Relaxed structures: Mg3Y3CuSi2

In Mg3Y3CuSi2, one Y atom in 9 was replaced by La, Lu or Hf. All runs used one cell of 27 atoms, in which the atoms and the lattice relaxed.

Mg3Y3CuSi2 (started in P-62m), relaxed in HSE06:
{"group": "P31m", "cell": {"a": 7.19, "c": 4.266}, "sites": [["Cu", "1a", 0, 0, 0.0001], ["Mg", "3c", 0, 0.2438, 0.5], ["Si", "2b", "1/3", "2/3", 0.5], ["Y", "3c", 0, 0.5826, 0.9999]]}

Mg3Y3CuSi2 (started in P-62m), relaxed in HISS:
{"group": "P31m", "cell": {"a": 7.183, "c": 4.27}, "sites": [["Cu", "1a", 0, 0, 0.0001], ["Mg", "3c", 0, 0.244, 0.5], ["Si", "2b", "1/3", "2/3", 0.5], ["Y", "3c", 0, 0.5819, 0.9999]]}

La substituting for Y in Mg3Y3CuSi2 (P-62m), 1 in 9, relaxed in r2SCAN:
27
Lattice="7.1981 0 4.2957 -3.5992 6.2738 4.2959 -3.5992 -6.2738 4.2959" pbc="T T T"
Mg 0.863 -1.537 2.119
Mg 0.863 1.537 2.119
Mg -1.736 0 2.172
Y -1.483 -2.599 4.293
Cu -0.049 0 4.293
La 2.982 0 4.289
Cu 7.174 0 4.3
Y -1.483 2.599 4.293
Si 0.007 -4.15 6.416
Si -3.598 -2.084 6.441
Mg -1.75 0 6.444
Si -3.598 2.084 6.441
Si 0.007 4.15 6.416
Si 3.605 -2.13 6.472
Mg 0.865 -1.526 6.456
Mg 0.865 1.526 6.456
Si 3.605 2.13 6.472
Y 2.113 -3.654 8.598
Y -1.496 -2.593 8.587
Y -4.204 0 8.591
Cu 0.002 0 8.593
Y 2.99 0 8.599
Y -1.496 2.593 8.587
Y 2.113 3.654 8.598
Mg -1.727 0 10.715
Mg 0.88 -1.513 10.758
Mg 0.88 1.513 10.758

La substituting for Y in Mg3Y3CuSi2 (P-62m), 1 in 9, relaxed in PBEsol:
27
Lattice="7.1466 0 4.2334 -3.5733 6.2278 4.2335 -3.5733 -6.2278 4.2335" pbc="T T T"
Mg 0.86 -1.528 2.091
Mg -1.732 0 2.138
Mg 0.86 1.528 2.091
Y -1.474 -2.58 4.231
Cu -0.045 0 4.23
La 2.96 0 4.227
Cu 7.125 0 4.238
Y -1.474 2.58 4.231
Si 0.007 -4.12 6.324
Si -3.572 -2.07 6.349
Si -3.572 2.07 6.349
Si 0.007 4.12 6.324
Si 3.579 -2.113 6.376
Mg 0.863 -1.517 6.359
Mg -1.741 0 6.351
Mg 0.863 1.517 6.359
Si 3.579 2.113 6.376
Y 2.097 -3.629 8.474
Y -1.483 -2.574 8.462
Y -4.174 0 8.466
Cu 0.004 0 8.468
Y 2.967 0 8.475
Y -1.483 2.574 8.462
Y 2.097 3.629 8.474
Mg 0.876 -1.505 10.602
Mg -1.722 0 10.562
Mg 0.876 1.505 10.602

La substituting for Y in Mg3Y3CuSi2 (P-62m), 1 in 9, relaxed in HSE06:
27
Lattice="7.2017 0 4.2899 -3.6009 6.2791 4.29 -3.6009 -6.2791 4.29" pbc="T T T"
Mg 0.87 -1.547 2.118
Mg 0.87 1.547 2.118
Mg -1.749 0 2.164
Y -1.492 -2.616 4.287
Cu -0.055 0 4.286
La 2.991 0 4.283
Cu 7.181 0 4.295
Y -1.492 2.616 4.287
Si 0.008 -4.154 6.408
Si -3.599 -2.086 6.433
Mg 0.872 -1.535 6.444
Mg -1.762 0 6.436
Mg 0.872 1.535 6.444
Si -3.599 2.086 6.433
Si 0.008 4.154 6.408
Si 3.608 -2.131 6.461
Si 3.608 2.131 6.461
Y 2.107 -3.641 8.587
Y -1.504 -2.607 8.576
Y -4.192 0 8.583
Cu 0.004 0 8.581
Y 3.008 0 8.584
Y -1.504 2.607 8.576
Y 2.107 3.641 8.587
Mg 0.886 -1.522 10.744
Mg -1.739 0 10.704
Mg 0.886 1.522 10.744

La substituting for Y in Mg3Y3CuSi2 (P-62m), 1 in 9, relaxed in HISS:
27
Lattice="7.1948 0 4.2941 -3.5975 6.2755 4.2943 -3.5975 -6.2755 4.2943" pbc="T T T"
Mg 0.871 -1.548 2.12
Mg 0.871 1.548 2.12
Mg -1.749 0 2.166
Y -1.492 -2.618 4.291
Cu -0.059 0 4.289
La 2.99 0 4.287
Cu 7.174 0 4.3
Y -1.492 2.618 4.291
Si 0.009 -4.151 6.414
Si -3.595 -2.085 6.439
Mg -1.762 0 6.442
Si -3.595 2.085 6.439
Si 0.009 4.151 6.414
Si 3.605 -2.13 6.469
Mg 0.873 -1.536 6.451
Mg 0.873 1.536 6.451
Si 3.605 2.13 6.469
Y 2.102 -3.634 8.596
Y -1.505 -2.61 8.584
Y -4.183 0 8.593
Cu 0.004 0 8.59
Y 3.011 0 8.591
Y -1.505 2.61 8.584
Y 2.102 3.634 8.596
Mg -1.739 0 10.715
Mg 0.886 -1.522 10.755
Mg 0.886 1.522 10.755

Lu substituting for Y in Mg3Y3CuSi2 (P-62m), 1 in 9, relaxed in r2SCAN:
27
Lattice="7.1786 0 4.2598 -3.5895 6.2013 4.2602 -3.5895 -6.2013 4.2602" pbc="T T T"
Mg 0.875 -1.496 2.138
Mg -1.743 0 2.121
Mg 0.875 1.496 2.138
Y -1.495 -2.578 4.26
Cu 0.034 0 4.263
Lu 2.981 0 4.263
Y -1.495 2.578 4.26
Si -0.005 -4.149 6.402
Si -3.59 -2.071 6.389
Si 3.585 -2.05 6.378
Mg 0.872 -1.502 6.389
Mg -1.736 0 6.387
Mg 0.872 1.502 6.389
Si 3.585 2.05 6.378
Si -3.59 2.071 6.389
Si -0.005 4.149 6.402
Y 2.093 -3.635 8.517
Y -1.493 -2.584 8.523
Cu -7.166 0 8.518
Y -4.196 0 8.514
Cu -0.005 0 8.52
Y 2.978 0 8.523
Y -1.493 2.584 8.523
Y 2.093 3.635 8.517
Mg 0.865 -1.507 10.643
Mg 0.865 1.507 10.643
Mg -1.749 0 10.662

Lu substituting for Y in Mg3Y3CuSi2 (P-62m), 1 in 9, relaxed in PBEsol:
27
Lattice="7.1291 0 4.2016 -3.5648 6.1593 4.202 -3.5648 -6.1593 4.202" pbc="T T T"
Mg 0.871 -1.491 2.107
Mg -1.733 0 2.096
Mg 0.871 1.491 2.107
Y -1.483 -2.56 4.201
Cu 0.033 0 4.205
Lu 2.961 0 4.205
Y -1.483 2.56 4.201
Si -0.005 -4.121 6.314
Si -3.565 -2.057 6.301
Si 3.561 -2.037 6.293
Mg 0.867 -1.496 6.303
Mg -1.729 0 6.299
Mg 0.867 1.496 6.303
Si 3.561 2.037 6.293
Si -3.565 2.057 6.301
Si -0.005 4.121 6.314
Y 2.08 -3.61 8.401
Y -1.483 -2.566 8.407
Cu -7.118 0 8.402
Y -4.168 0 8.397
Cu -0.006 0 8.404
Y 2.957 0 8.406
Y -1.483 2.566 8.407
Y 2.08 3.61 8.401
Mg 0.862 -1.501 10.498
Mg -1.739 0 10.514
Mg 0.862 1.501 10.498

Lu substituting for Y in Mg3Y3CuSi2 (P-62m), 1 in 9, relaxed in HSE06:
27
Lattice="7.1839 0 4.2598 -3.5922 6.2083 4.2603 -3.5922 -6.2083 4.2603" pbc="T T T"
Mg 0.878 -1.508 2.135
Mg -1.752 0 2.126
Mg 0.878 1.508 2.135
Y -1.503 -2.594 4.261
Cu 0.027 0 4.263
Lu 3.002 0 4.263
Y -1.503 2.594 4.261
Si -0.004 -4.15 6.398
Si -3.593 -2.072 6.389
Si 3.589 -2.057 6.383
Mg 0.876 -1.512 6.391
Mg -1.747 0 6.387
Mg 0.876 1.512 6.391
Si -3.593 2.072 6.389
Si 3.589 2.057 6.383
Si -0.004 4.15 6.398
Y 2.088 -3.625 8.518
Y -1.502 -2.6 8.523
Cu -7.175 0 8.518
Y -4.184 0 8.513
Cu -0.005 0 8.52
Y 2.996 0 8.524
Y -1.502 2.6 8.523
Y 2.088 3.625 8.518
Mg 0.871 -1.517 10.644
Mg 0.871 1.517 10.644
Mg -1.757 0 10.657

Lu substituting for Y in Mg3Y3CuSi2 (P-62m), 1 in 9, relaxed in HISS:
27
Lattice="7.1767 0 4.263 -3.5886 6.2012 4.2635 -3.5886 -6.2012 4.2635" pbc="T T T"
Mg 0.879 -1.507 2.137
Mg -1.753 0 2.127
Mg 0.879 1.507 2.137
Y -1.504 -2.595 4.264
Cu 0.028 0 4.266
Lu 3.004 0 4.267
Y -1.504 2.595 4.264
Si -0.004 -4.146 6.403
Si -3.589 -2.07 6.394
Si 3.585 -2.054 6.387
Mg 0.876 -1.511 6.396
Mg -1.747 0 6.392
Mg 0.876 1.511 6.396
Si -3.589 2.07 6.394
Si 3.585 2.054 6.387
Si -0.004 4.146 6.403
Y 2.083 -3.617 8.524
Y -1.502 -2.601 8.53
Cu -7.167 0 8.524
Y -4.174 0 8.52
Cu -0.005 0 8.526
Y 2.998 0 8.531
Y -1.502 2.601 8.53
Y 2.083 3.617 8.524
Mg 0.871 -1.516 10.652
Mg -1.757 0 10.666
Mg 0.871 1.516 10.652

Hf substituting for Y in Mg3Y3CuSi2 (P-62m), 1 in 9, relaxed in r2SCAN:
27
Lattice="7.1589 0 4.2429 -3.5791 6.1509 4.2423 -3.5791 -6.1509 4.2423" pbc="T T T"
Mg 0.891 -1.468 2.138
Mg -1.741 0 2.09
Mg 0.891 1.468 2.138
Y -1.497 -2.558 4.237
Y -1.497 2.558 4.237
Cu 0.136 0 4.253
Hf 2.952 0 4.258
Si 3.563 -1.988 6.313
Mg -1.729 0 6.347
Si 3.563 1.988 6.313
Si -0.019 -4.154 6.413
Si -3.577 -2.065 6.36
Mg 0.877 -1.484 6.375
Mg 0.877 1.484 6.375
Si -3.577 2.065 6.36
Si -0.019 4.154 6.413
Y 2.081 -3.626 8.482
Y -1.499 -2.557 8.492
Cu -7.113 0 8.476
Y -4.187 0 8.484
Cu -0.022 0 8.488
Y 2.959 0 8.473
Y -1.499 2.557 8.492
Y 2.081 3.626 8.482
Mg 0.858 -1.502 10.58
Mg 0.858 1.502 10.58
Mg -1.759 0 10.653

Hf substituting for Y in Mg3Y3CuSi2 (P-62m), 1 in 9, relaxed in PBEsol:
27
Lattice="7.1118 0 4.1866 -3.5555 6.1105 4.1859 -3.5555 -6.1105 4.1859" pbc="T T T"
Mg 0.885 -1.464 2.108
Mg -1.728 0 2.066
Mg 0.885 1.464 2.108
Y -1.484 -2.54 4.181
Cu 0.123 0 4.195
Hf 2.933 0 4.2
Y -1.484 2.54 4.181
Si 3.54 -1.976 6.23
Si 3.54 1.976 6.23
Si -0.019 -4.126 6.33
Si -3.554 -2.049 6.274
Mg 0.87 -1.48 6.293
Mg -1.721 0 6.261
Mg 0.87 1.48 6.293
Si -3.554 2.049 6.274
Si -0.019 4.126 6.33
Y 2.072 -3.6 8.368
Y -1.491 -2.539 8.381
Cu -7.068 0 8.363
Y -4.16 0 8.371
Cu -0.023 0 8.376
Y 2.942 0 8.361
Y -1.491 2.539 8.381
Y 2.072 3.6 8.368
Mg 0.856 -1.497 10.439
Mg 0.856 1.497 10.439
Mg -1.746 0 10.509

Hf substituting for Y in Mg3Y3CuSi2 (P-62m), 1 in 9, relaxed in HSE06:
27
Lattice="7.1606 0 4.2455 -3.58 6.1506 4.2451 -3.58 -6.1506 4.2451" pbc="T T T"
Mg 0.894 -1.473 2.138
Mg -1.747 0 2.099
Mg 0.894 1.473 2.138
Y -1.506 -2.572 4.24
Y -1.506 2.572 4.24
Cu 0.132 0 4.255
Hf 2.979 0 4.261
Si 3.565 -1.989 6.32
Si 3.565 1.989 6.32
Si -0.019 -4.151 6.414
Si -3.579 -2.066 6.365
Mg 0.881 -1.489 6.381
Mg -1.739 0 6.351
Mg 0.881 1.489 6.381
Si -3.579 2.066 6.365
Si -0.019 4.151 6.414
Y 2.071 -3.612 8.488
Y -1.506 -2.572 8.497
Cu -7.119 0 8.481
Y -4.173 0 8.49
Cu -0.022 0 8.494
Y 2.973 0 8.477
Y -1.506 2.572 8.497
Y 2.071 3.612 8.488
Mg 0.862 -1.509 10.587
Mg 0.862 1.509 10.587
Mg -1.765 0 10.653

Hf substituting for Y in Mg3Y3CuSi2 (P-62m), 1 in 9, relaxed in HISS:
27
Lattice="7.1547 0 4.2466 -3.5771 6.1432 4.2462 -3.5771 -6.1432 4.2462" pbc="T T T"
Mg 0.894 -1.472 2.14
Mg -1.747 0 2.1
Mg 0.894 1.472 2.14
Y -1.509 -2.574 4.241
Y -1.509 2.574 4.241
Cu 0.134 0 4.257
Hf 2.984 0 4.263
Si 3.562 -1.986 6.321
Si 3.562 1.986 6.321
Si -0.019 -4.147 6.416
Si -3.577 -2.064 6.367
Mg 0.881 -1.487 6.383
Mg -1.739 0 6.353
Mg 0.881 1.487 6.383
Si -3.577 2.064 6.367
Si -0.019 4.147 6.416
Y 2.066 -3.605 8.49
Y -1.506 -2.574 8.499
Cu -7.114 0 8.483
Y -4.166 0 8.492
Cu -0.022 0 8.496
Y 2.975 0 8.479
Y -1.506 2.574 8.499
Y 2.066 3.605 8.49
Mg 0.862 -1.509 10.589
Mg 0.862 1.509 10.589
Mg -1.765 0 10.654
